Relaxed crystal structures

Y2Ni2Hg (Cmmm), relaxed in r2SCAN:
{"group": "Cmmm", "cell": {"a": 3.894, "b": 13.955, "c": 3.663}, "sites": [["Y", "4i", 0, 0.1353, 0], ["Ni", "4j", 0, 0.2993, 0.5], ["Hg", "2c", 0.5, 0, 0.5]]}

YNi (Cmcm), relaxed in r2SCAN:
{"group": "Cmcm", "cell": {"a": 3.818, "b": 10.369, "c": 4.063}, "sites": [["Y", "4c", 0, 0.1398, 0.25], ["Ni", "4c", 0, 0.4317, 0.25]]}

Y2NiPt (Pmc21), relaxed in r2SCAN:
{"group": "Pmc2_1", "cell": {"a": 4.292, "b": 5.501, "c": 7.177}, "sites": [["Y", "2a", 0, 0.8814, 0.18], ["Y", "2b", 0.5, 0.6163, 0.8196], ["Ni", "2a", 0, 0.3873, 0.041], ["Pt", "2b", 0.5, 0.1191, 0.9622]]}

Y2NiIr (Pmc21), no spin, relaxed in r2SCAN:
{"group": "Pmc2_1", "cell": {"a": 4.088, "b": 5.583, "c": 7.309}, "sites": [["Y", "2a", 0, 0.8788, 0.18], ["Y", "2b", 0.5, 0.6243, 0.824], ["Ni", "2a", 0, 0.3791, 0.0372], ["Ir", "2b", 0.5, 0.1277, 0.9646]]}

Y4NiPt3 (Pm), relaxed in r2SCAN:
{"group": "Pm", "cell": {"a": 7.11, "b": 4.4, "c": 5.537, "beta": 90.63}, "sites": [["Y", "1a", 0.18, 0, 0.134], ["Y", "1a", 0.6828, 0, 0.3597], ["Y", "1b", 0.3171, 0.5, 0.6375], ["Y", "1b", 0.8196, 0.5, 0.8616], ["Ni", "1a", 0.0371, 0, 0.6331], ["Pt", "1b", 0.9632, 0.5, 0.3665], ["Pt", "1a", 0.5459, 0, 0.8427], ["Pt", "1b", 0.4543, 0.5, 0.1517]]}

Y4NiPt3 (Pmm2), no spin, relaxed in r2SCAN:
{"group": "Pmm2", "cell": {"a": 3.8, "b": 4.364, "c": 10.467}, "sites": [["Y", "1a", 0, 0, 0.138], ["Y", "1b", 0, 0.5, 0.8542], ["Y", "1c", 0.5, 0, 0.6311], ["Y", "1d", 0.5, 0.5, 0.3573], ["Ni", "1a", 0, 0, 0.4196], ["Pt", "1b", 0, 0.5, 0.5699], ["Pt", "1c", 0.5, 0, 0.9071], ["Pt", "1d", 0.5, 0.5, 0.0835]]}

Y4Pt3Hg (Pm), relaxed in r2SCAN:
{"group": "Pm", "cell": {"a": 7.158, "b": 4.567, "c": 5.631, "beta": 89.12}, "sites": [["Y", "1a", 0.18, 0, 0.138], ["Y", "1a", 0.668, 0, 0.338], ["Y", "1b", 0.3218, 0.5, 0.6292], ["Y", "1b", 0.7907, 0.5, 0.8613], ["Hg", "1a", 0.0251, 0, 0.6458], ["Pt", "1b", 0.9502, 0.5, 0.3429], ["Pt", "1a", 0.5306, 0, 0.8281], ["Pt", "1b", 0.4429, 0.5, 0.1434]]}

Y3HgGa5 (P-62m), no spin, relaxed in r2SCAN:
{"group": "P-62m", "cell": {"a": 7.398, "c": 4.09}, "sites": [["Hg", "1a", 0, 0, 0], ["Ga", "2c", "1/3", "2/3", 0], ["Ga", "3f", 0.3444, 0, 0], ["Y", "3g", 0.6609, 0, 0.5]]}

Y3Hg2Ga4 (P-62m), relaxed in r2SCAN:
{"group": "P-62m", "cell": {"a": 7.746, "c": 3.734}, "sites": [["Ga", "1a", 0, 0, 0], ["Hg", "2c", "1/3", "2/3", 0], ["Ga", "3f", 0.3236, 0, 0], ["Y", "3g", 0.6734, 0, 0.5]]}

Y2HgGa3 (Fmmm), no spin, relaxed in r2SCAN:
{"group": "Fmmm", "cell": {"a": 8.802, "b": 15.241, "c": 7.663}, "sites": [["Y", "8i", 0, 0, 0.2519], ["Y", "8f", 0.25, 0.25, 0.25], ["Hg", "8h", 0, 0.3329, 0], ["Ga", "8h", 0, 0.1619, 0], ["Ga", "16o", 0.2434, 0.0811, 0]]}

YNiGa (Pnma), relaxed in r2SCAN:
{"group": "Pnma", "cell": {"a": 6.9, "b": 4.292, "c": 7.221}, "sites": [["Y", "4c", 0.0166, 0.25, 0.699], ["Ni", "4c", 0.2978, 0.25, 0.4107], ["Ga", "4c", 0.1818, 0.25, 0.0821]]}
